Relaxed structures from a DFT study of gaseous AuMe(PF3); name: methyl(trifluorophosphine)gold

They can include metastable forms and fragments. An ion may have rearranged or come apart. Learned potentials proposed many of the starting structures.

The neutral form of AuMe(PF3) (1 Au, 1 C, 3 F, 3 H and 1 P atoms, singlet), relaxed in ωB97X-D3(BJ):
9
pbc="F F F"
Au 0.17 0.014 -0.085
C 1.968 0.23 -1.069
H 2.259 -0.704 -1.557
H 1.898 1.006 -1.836
H 2.762 0.511 -0.372
F -2.413 1.052 1.617
P -1.778 -0.211 0.97
F -1.865 -1.182 2.179
F -3.001 -0.715 0.154

The cation of AuMe(PF3) (1 Au, 1 C, 3 F, 3 H and 1 P atoms, charge +1, doublet), relaxed in ωB97X-D3(BJ):
9
pbc="F F F"
Au 0.163 0.01 -0.084
C 2.104 0.241 -1.133
H 2.013 -0.575 -1.849
H 1.981 1.256 -1.508
H 2.777 0.095 -0.288
F -2.529 1.101 1.333
P -1.827 -0.21 0.984
F -1.779 -0.939 2.326
F -2.903 -0.979 0.219

The anion of AuMe(PF3) (1 Au, 1 C, 3 F, 3 H and 1 P atoms, charge -1, doublet), relaxed in ωB97X-D3(BJ):
9
pbc="F F F"
Au 0.011 -0.138 0.126
C -1.435 -1.535 0.685
H -2.441 -1.097 0.668
H -1.259 -1.91 1.701
H -1.441 -2.4 0.01
F 1.107 2.436 -1.643
P 1.617 1.418 -0.496
F 1.363 2.659 0.65
F 2.477 0.567 -1.701
